Relaxed structures from a DFT study of hexafluoroacetylacetone (enol) adsorbed on α-cristobalite SiO2(101) with 4.9 single silanols per nm²

They can include metastable forms and reference structures, such as a clean host or a free molecule. Learned potentials proposed many of the starting structures, and made any amorphous part.

A slab (C5F6H18O66Si32), relaxed in r2SCAN+rVV10 with the first 40 atoms held:
127
Lattice="12.8567 0 0 -2.0524 12.6918 0 0 0 29" pbc="T T F"
H 7.08 2.814 5
H 3.353 5.987 5
H -0.375 9.16 5
H 8.755 12.333 5
H 1.73 0.184 5.474
H 10.859 3.357 5.474
H 7.132 6.53 5.474
H 3.405 9.703 5.474
O 5.86 1.102 6.332
O 2.133 4.275 6.332
O 11.262 7.448 6.332
O 7.535 10.621 6.332
Si 6.589 2.542 6.355
Si 2.862 5.715 6.355
Si -0.866 8.888 6.355
Si 8.264 12.061 6.355
Si 2.254 0.294 6.843
O 9.267 0.518 6.773
Si 11.383 3.467 6.843
O 5.539 3.691 6.773
Si 7.656 6.64 6.843
O 1.812 6.864 6.773
Si 3.929 9.813 6.843
O 10.941 10.037 6.773
O 0 2.816 6.898
O 9.129 5.989 6.898
O 5.402 9.162 6.898
O 1.675 12.335 6.898
Si 5.232 0.017 7.345
O 2.383 1.84 7.29
Si 1.505 3.19 7.345
O 11.512 5.013 7.29
Si 10.634 6.363 7.345
O 7.785 8.186 7.29
Si 6.907 9.536 7.345
O 4.058 11.358 7.29
O 7.806 2.577 7.414
O 4.078 5.75 7.414
O 0.351 8.923 7.414
O 9.48 12.096 7.414
Si 5.372 4.893 7.846
Si 9.107 1.72 7.857
O 10.408 2.675 7.865
O 6.681 5.84 7.867
Si 1.652 8.065 7.852
O 2.953 9.023 7.862
Si 10.776 11.236 7.851
O -0.774 12.188 7.865
O 5.254 0.646 8.834
O 1.524 3.832 8.822
O 10.685 6.992 8.829
O 6.947 10.177 8.823
O 5.123 4.322 9.337
O 1.483 7.483 9.347
O 10.544 10.659 9.34
O 8.928 1.169 9.37
O 0.114 2.141 10.247
O 9.247 5.322 10.24
O 5.522 8.478 10.221
Si 4.602 0.396 10.287
Si 0.879 3.571 10.274
Si 10.045 6.733 10.283
Si 6.296 9.899 10.265
O 1.76 11.678 10.258
O -0.148 4.761 10.634
O 9.016 7.935 10.61
O 5.272 11.098 10.617
O 3.606 1.608 10.655
Si 5.662 4.503 10.848
Si 9.405 1.367 10.908
Si 1.964 7.698 10.88
Si 11.063 10.842 10.863
O 7.13 3.848 10.973
O -0.323 10.204 11.014
O 3.442 7.09 11.124
O 10.88 0.769 11.152
O 9.486 2.924 11.336
Si 8.639 4.299 11.331
O 5.811 6.058 11.26
O 2.082 9.265 11.25
O -1.668 12.402 11.256
O 5.777 0.388 11.406
Si 12.442 1.105 11.383
O 2.059 3.598 11.378
O 11.19 6.732 11.419
Si 4.99 7.447 11.362
O 7.452 9.914 11.395
Si 1.198 10.613 11.351
O 8.358 0.557 11.85
Si 3.367 2.748 11.784
Si -0.326 5.89 11.791
O 0.918 6.923 11.826
Si 8.776 9.053 11.756
O 10.037 10.059 11.842
Si 5.053 12.227 11.752
O 4.667 3.719 11.857
O 8.732 5.104 12.747
O -0.184 1.777 12.847
O 5.23 8.145 12.82
O 1.263 11.256 12.835
H 6.142 8.114 13.144
H 0.723 1.773 13.184
O 3.005 2.111 13.228
O -0.46 5.207 13.248
O 8.428 8.321 13.169
O 4.785 11.509 13.195
H -0.635 4.262 13.286
H 8.811 7.444 13.295
H 5.017 10.574 13.262
H 2.113 11.306 13.279
H 8.34 4.654 13.502
H 3.673 1.588 13.688
H 6.507 2.481 14.019
F 10.222 2.552 14.208
O 7.411 2.901 14.158
O 5.486 1.277 14.461
C 8.057 2.129 15.003
C 6.209 0.637 15.234
C 9.455 2.638 15.298
F 2.489 11.637 15.357
C 7.547 1.003 15.563
F 9.399 3.93 15.662
C 3.561 12.121 15.98
F 4.454 11.139 16.13
H 8.138 0.41 16.242
F 10.03 1.946 16.28
F 3.183 12.526 17.206

A slab (C5F6H18O66Si32), relaxed in r2SCAN+rVV10 with the first 40 atoms held:
127
Lattice="12.8567 0 0 -2.0524 12.6918 0 0 0 29" pbc="T T F"
H 7.08 2.814 5
H 3.353 5.987 5
H -0.375 9.16 5
H 8.755 12.333 5
H 1.73 0.184 5.474
H 10.859 3.357 5.474
H 7.132 6.53 5.474
H 3.405 9.703 5.474
O 5.86 1.102 6.332
O 2.133 4.275 6.332
O 11.262 7.448 6.332
O 7.535 10.621 6.332
Si 6.589 2.542 6.355
Si 2.862 5.715 6.355
Si -0.866 8.888 6.355
Si 8.264 12.061 6.355
Si 2.254 0.294 6.843
O 9.267 0.518 6.773
Si 11.383 3.467 6.843
O 5.539 3.691 6.773
Si 7.656 6.64 6.843
O 1.812 6.864 6.773
Si 3.929 9.813 6.843
O 10.941 10.037 6.773
O 0 2.816 6.898
O 9.129 5.989 6.898
O 5.402 9.162 6.898
O 1.675 12.335 6.898
Si 5.232 0.017 7.345
O 2.383 1.84 7.29
Si 1.505 3.19 7.345
O 11.512 5.013 7.29
Si 10.634 6.363 7.345
O 7.785 8.186 7.29
Si 6.907 9.536 7.345
O 4.058 11.358 7.29
O 7.806 2.577 7.414
O 4.078 5.75 7.414
O 0.351 8.923 7.414
O 9.48 12.096 7.414
Si 5.372 4.892 7.849
Si 10.774 11.236 7.849
Si 9.107 1.72 7.857
O 10.409 2.675 7.864
O 6.681 5.84 7.866
Si 1.651 8.065 7.85
O 2.953 9.023 7.864
O -0.774 12.185 7.866
O 5.259 0.631 8.84
O 1.527 3.837 8.82
O 10.691 6.988 8.83
O 6.947 10.177 8.823
O 5.129 4.323 9.341
O 1.473 7.492 9.348
O 10.524 10.655 9.334
O 8.937 1.172 9.371
O 0.163 2.108 10.235
O 9.259 5.305 10.236
O 5.541 8.466 10.223
Si 4.633 0.384 10.306
Si 0.895 3.554 10.273
Si 10.054 6.716 10.282
Si 6.308 9.892 10.271
O 1.769 11.675 10.289
O -0.152 4.723 10.648
O 9.022 7.912 10.614
O 5.278 11.083 10.632
O 3.633 1.595 10.668
Si 11.063 10.815 10.85
Si 9.429 1.36 10.905
Si 5.681 4.497 10.851
Si 1.965 7.68 10.879
O 7.149 3.841 10.959
O -0.323 10.158 10.957
O 10.909 0.764 11.132
O 3.447 7.079 11.093
Si 8.656 4.287 11.337
O 5.82 6.052 11.267
O 2.063 9.24 11.296
Si 1.184 10.594 11.338
O -1.65 12.369 11.263
O 5.813 0.375 11.415
Si 12.471 1.083 11.374
O 9.507 2.912 11.355
O 2.082 3.598 11.368
O 11.204 6.713 11.415
Si 4.993 7.437 11.356
O 7.474 9.903 11.389
Si 3.387 2.747 11.78
Si -0.32 5.865 11.795
O 0.932 6.888 11.825
Si 8.785 9.029 11.76
O 10.056 10.029 11.845
Si 5.09 12.214 11.774
O 8.391 0.55 11.85
O 4.686 3.713 11.862
O -0.151 1.766 12.832
O 8.746 5.078 12.757
O 5.184 8.138 12.819
O 1.286 11.314 12.791
H 0.763 1.808 13.147
O 3.001 2.112 13.224
H 6.09 8.156 13.156
O 8.443 8.294 13.171
H 4.783 10.564 13.239
O 4.929 11.517 13.233
H 12.158 4.281 13.322
O -0.439 5.205 13.263
H 8.752 7.382 13.258
H 8.525 4.519 13.518
H 3.624 1.512 13.646
H 1.152 10.784 13.578
O 7.752 2.951 14.316
F 10.395 0.993 14.404
H 6.212 2.39 14.377
F 10.374 3.167 14.448
O 5.594 1.669 14.71
C 8.343 2.028 14.901
C 9.877 2.065 15.007
F 2.471 12.008 15.229
C 6.347 0.805 15.344
C 7.696 0.91 15.484
H 8.258 0.135 15.981
C 3.499 12.382 15.996
F 10.253 2.04 16.297
F 4.257 11.318 16.251
F 5.049 0.134 17.162

A slab (C5F6H18O66Si32), relaxed in r2SCAN+rVV10 with the first 40 atoms held:
127
Lattice="12.8567 0 0 -2.0524 12.6918 0 0 0 29" pbc="T T F"
H 7.08 2.814 5
H 3.353 5.987 5
H -0.375 9.16 5
H 8.755 12.333 5
H 1.73 0.184 5.474
H 10.859 3.357 5.474
H 7.132 6.53 5.474
H 3.405 9.703 5.474
O 5.86 1.102 6.332
O 2.133 4.275 6.332
O 11.262 7.448 6.332
O 7.535 10.621 6.332
Si 6.589 2.542 6.355
Si 2.862 5.715 6.355
Si -0.866 8.888 6.355
Si 8.264 12.061 6.355
Si 2.254 0.294 6.843
O 9.267 0.518 6.773
Si 11.383 3.467 6.843
O 5.539 3.691 6.773
Si 7.656 6.64 6.843
O 1.812 6.864 6.773
Si 3.929 9.813 6.843
O 10.941 10.037 6.773
O 0 2.816 6.898
O 9.129 5.989 6.898
O 5.402 9.162 6.898
O 1.675 12.335 6.898
Si 5.232 0.017 7.345
O 2.383 1.84 7.29
Si 1.505 3.19 7.345
O 11.512 5.013 7.29
Si 10.634 6.363 7.345
O 7.785 8.186 7.29
Si 6.907 9.536 7.345
O 4.058 11.358 7.29
O 7.806 2.577 7.414
O 4.078 5.75 7.414
O 0.351 8.923 7.414
O 9.48 12.096 7.414
Si 9.101 1.717 7.851
O 10.408 2.669 7.866
Si 5.38 4.892 7.856
O 6.68 5.848 7.863
Si 1.651 8.066 7.853
O 2.953 9.02 7.864
Si 10.779 11.238 7.854
O -0.775 12.193 7.863
O 5.263 0.658 8.823
O 1.511 3.815 8.837
O 10.653 7.003 8.823
O 6.943 10.196 8.813
O 8.859 1.136 9.337
O 5.206 4.325 9.362
O 1.462 7.506 9.36
O 10.591 10.662 9.353
O 5.484 8.512 10.183
Si 6.261 9.934 10.244
O 1.724 11.701 10.225
Si 4.586 0.412 10.258
O 0.063 2.176 10.29
Si 0.856 3.586 10.294
O 9.224 5.324 10.252
Si 9.993 6.751 10.268
O 3.584 1.635 10.588
O -0.135 4.811 10.645
O 8.963 7.95 10.603
O 5.228 11.128 10.579
Si 9.361 1.322 10.864
Si 5.676 4.551 10.899
Si 1.944 7.728 10.891
Si 11.051 10.873 10.892
O 10.83 0.686 11.027
O 3.42 7.132 11.136
O -0.33 10.273 11.147
O 9.497 2.883 11.25
O 7.144 3.947 11.175
O 5.782 6.119 11.264
O 2.051 9.294 11.273
O -1.692 12.438 11.271
O 5.735 0.415 11.396
Si 12.347 1.105 11.373
O 2.032 3.594 11.411
Si 8.707 4.282 11.391
O 11.161 6.793 11.384
Si 4.97 7.508 11.355
O 7.414 9.948 11.377
Si 1.213 10.669 11.373
Si 3.365 2.742 11.747
Si 8.73 9.081 11.741
Si 5.002 12.234 11.742
O 8.324 0.541 11.832
O 4.613 3.77 11.846
Si -0.375 5.949 11.778
O 10.003 10.074 11.832
O 0.915 6.931 11.855
O 5.224 8.26 12.781
O 1.442 11.38 12.826
O 12.392 1.739 12.859
O 8.977 4.948 12.852
H 6.128 8.204 13.125
O 4.658 11.486 13.147
H 3.319 1.059 13.228
O 3.104 1.999 13.176
H 9.885 4.886 13.182
O -0.74 5.304 13.218
O 8.361 8.366 13.159
H 4.975 10.58 13.25
H 2.345 11.329 13.17
H 0.382 1.844 13.303
H 8.742 7.499 13.337
H -0.069 4.79 13.688
H 2.706 5.596 13.917
O 3.61 6.006 14.038
F 6.388 5.759 14.118
O 1.654 4.398 14.437
C 4.233 5.286 14.931
C 2.385 3.802 15.239
C 5.634 5.795 15.223
F 0.755 2.076 15.387
C 3.713 4.194 15.559
F 5.588 7.062 15.652
C 1.808 2.603 16.012
F 2.721 1.642 16.192
F 6.232 5.057 16.161
H 4.301 3.637 16.27
F 1.405 3.021 17.224

A slab (C5F6H18O66Si32), relaxed in r2SCAN+rVV10 with the first 40 atoms held:
127
Lattice="12.8567 0 0 -2.0524 12.6918 0 0 0 29" pbc="T T F"
H 7.08 2.814 5
H 3.353 5.987 5
H -0.375 9.16 5
H 8.755 12.333 5
H 1.73 0.184 5.474
H 10.859 3.357 5.474
H 7.132 6.53 5.474
H 3.405 9.703 5.474
O 5.86 1.102 6.332
O 2.133 4.275 6.332
O 11.262 7.448 6.332
O 7.535 10.621 6.332
Si 6.589 2.542 6.355
Si 2.862 5.715 6.355
Si -0.866 8.888 6.355
Si 8.264 12.061 6.355
Si 2.254 0.294 6.843
O 9.267 0.518 6.773
Si 11.383 3.467 6.843
O 5.539 3.691 6.773
Si 7.656 6.64 6.843
O 1.812 6.864 6.773
Si 3.929 9.813 6.843
O 10.941 10.037 6.773
O 0 2.816 6.898
O 9.129 5.989 6.898
O 5.402 9.162 6.898
O 1.675 12.335 6.898
Si 5.232 0.017 7.345
O 2.383 1.84 7.29
Si 1.505 3.19 7.345
O 11.512 5.013 7.29
Si 10.634 6.363 7.345
O 7.785 8.186 7.29
Si 6.907 9.536 7.345
O 4.058 11.358 7.29
O 7.806 2.577 7.414
O 4.078 5.75 7.414
O 0.351 8.923 7.414
O 9.48 12.096 7.414
Si 9.1 1.718 7.849
Si 5.38 4.894 7.848
O 10.407 2.668 7.866
O 6.68 5.851 7.862
Si 1.65 8.062 7.851
O 2.951 9.02 7.864
Si 10.78 11.24 7.857
O -0.773 12.193 7.863
O 5.235 0.654 8.828
O 1.542 3.81 8.834
O 10.659 7.002 8.826
O 6.936 10.183 8.821
O 8.848 1.139 9.334
O 5.213 4.322 9.349
O 1.46 7.454 9.336
O 10.598 10.7 9.371
O 0.064 2.15 10.233
O 9.235 5.32 10.247
O 5.458 8.523 10.211
Si 4.581 0.433 10.284
Si 0.867 3.556 10.274
Si 10.007 6.744 10.274
Si 6.256 9.931 10.255
O 1.744 11.707 10.284
O 3.583 1.651 10.634
O -0.148 4.772 10.592
O 8.985 7.947 10.619
O 5.239 11.137 10.594
Si 9.374 1.319 10.852
Si 5.699 4.555 10.876
Si 1.938 7.671 10.869
Si 11.056 10.892 10.915
O 10.84 0.668 10.986
O 7.16 3.929 11.143
O 3.417 7.076 11.119
O 9.521 2.879 11.244
O 5.821 6.123 11.239
O 2.043 9.245 11.2
O -0.328 10.283 11.162
O 5.761 0.45 11.393
Si 12.346 1.129 11.356
O 2.009 3.564 11.42
Si 8.717 4.272 11.378
O 11.171 6.763 11.398
Si 4.957 7.481 11.354
O 7.41 9.929 11.388
Si 1.23 10.625 11.381
O -1.71 12.444 11.365
Si -0.37 5.885 11.749
Si 5.014 12.255 11.744
O 8.35 0.543 11.84
Si 3.377 2.783 11.78
O 4.633 3.803 11.826
O 0.901 6.883 11.829
Si 8.738 9.079 11.751
O 9.999 10.087 11.843
O 12.44 1.93 12.762
O 8.96 4.932 12.848
O 5.173 8.177 12.814
O 1.482 11.212 12.877
H 2.406 11.363 13.126
O 3.186 2.118 13.249
H 9.872 4.902 13.169
O -0.708 5.142 13.157
H 6.074 8.129 13.163
O 8.385 8.377 13.179
O 4.647 11.529 13.157
H -0.373 4.241 13.262
H 4.971 10.631 13.292
H 8.806 7.534 13.377
H -0.22 1.417 13.566
H 3.963 2.073 13.808
F 0.832 8.655 14.289
H -1.615 11.284 14.303
O -1.094 10.426 14.369
O 0.341 0.166 14.707
C -0.049 10.694 15.093
C 0.849 9.487 15.323
C 1.37 0.278 15.4
F 1.046 2.631 15.402
F 2.111 9.865 15.557
C 0.213 11.911 15.665
C 1.635 1.641 16.063
F 2.949 1.904 16.159
H 1.105 12.061 16.251
F 0.414 8.817 16.406
F 1.138 1.617 17.313

A slab (H16O64Si32), relaxed in r2SCAN+rVV10 with the first 40 atoms held:
112
Lattice="12.8567 0 0 -2.0524 12.6918 0 0 0 25" pbc="T T F"
H 7.08 2.814 5
H 3.353 5.987 5
H -0.375 9.16 5
H 8.755 12.333 5
H 1.73 0.184 5.474
H 10.859 3.357 5.474
H 7.132 6.53 5.474
H 3.405 9.703 5.474
O 5.86 1.102 6.332
O 2.133 4.275 6.332
O 11.262 7.448 6.332
O 7.535 10.621 6.332
Si 6.589 2.542 6.355
Si 2.862 5.715 6.355
Si -0.866 8.888 6.355
Si 8.264 12.061 6.355
Si 2.254 0.294 6.843
O 9.267 0.518 6.773
Si 11.383 3.467 6.843
O 5.539 3.691 6.773
Si 7.656 6.64 6.843
O 1.812 6.864 6.773
Si 3.929 9.813 6.843
O 10.941 10.037 6.773
O 0 2.816 6.898
O 9.129 5.989 6.898
O 5.402 9.162 6.898
O 1.675 12.335 6.898
Si 5.232 0.017 7.345
O 2.383 1.84 7.29
Si 1.505 3.19 7.345
O 11.512 5.013 7.29
Si 10.634 6.363 7.345
O 7.785 8.186 7.29
Si 6.907 9.536 7.345
O 4.058 11.358 7.29
O 7.806 2.577 7.414
O 4.078 5.75 7.414
O 0.351 8.923 7.414
O 9.48 12.096 7.414
Si 5.372 4.891 7.849
Si 9.104 1.72 7.854
O 10.407 2.674 7.865
O 6.681 5.841 7.866
Si 1.653 8.066 7.852
O 2.954 9.022 7.862
Si 10.78 11.239 7.854
O -0.774 12.193 7.863
O 5.265 0.663 8.82
O 1.525 3.834 8.822
O 10.658 6.969 8.841
O 6.935 10.174 8.825
O 5.126 4.316 9.337
O 8.905 1.163 9.36
O 1.476 7.498 9.353
O 10.593 10.677 9.358
O 0.062 2.174 10.231
O 5.517 8.475 10.235
O 1.75 11.68 10.211
Si 4.587 0.404 10.254
Si 0.856 3.588 10.264
O 9.188 5.347 10.306
Si 10.015 6.743 10.302
Si 6.273 9.907 10.267
O 3.564 1.604 10.59
O -0.154 4.797 10.609
O 9.015 7.972 10.619
O 5.236 11.098 10.606
Si 9.371 1.346 10.901
Si 5.632 4.49 10.862
Si 1.953 7.715 10.887
Si 11.069 10.891 10.894
O 7.1 3.838 11.012
O 10.851 0.753 11.127
O 3.425 7.103 11.134
O -0.314 10.283 11.136
O 9.461 2.902 11.338
O 5.782 6.047 11.267
O 2.07 9.282 11.263
O -1.678 12.457 11.275
O 5.745 0.41 11.384
Si 12.394 1.142 11.372
O 2.02 3.588 11.386
Si 8.611 4.276 11.37
O 11.169 6.744 11.43
Si 4.979 7.444 11.375
O 7.433 9.941 11.394
Si 1.234 10.656 11.365
Si 3.329 2.715 11.747
Si 5.005 12.228 11.745
O 8.332 0.528 11.835
O 4.605 3.708 11.838
Si -0.341 5.906 11.784
O 0.896 6.947 11.83
Si 8.764 9.096 11.758
O 10.021 10.108 11.845
O -0.273 1.848 12.83
O 8.736 5.011 12.82
O 5.219 8.131 12.835
O 1.462 11.368 12.816
H 0.628 1.855 13.182
O 2.986 1.976 13.156
H -0.584 4.238 13.242
O -0.475 5.194 13.228
H 6.127 8.095 13.165
O 8.416 8.382 13.18
H 2.363 11.313 13.166
O 4.647 11.514 13.164
H 3.289 1.067 13.264
H 5.016 10.639 13.327
H 8.873 7.558 13.38
H 8.653 4.472 13.609
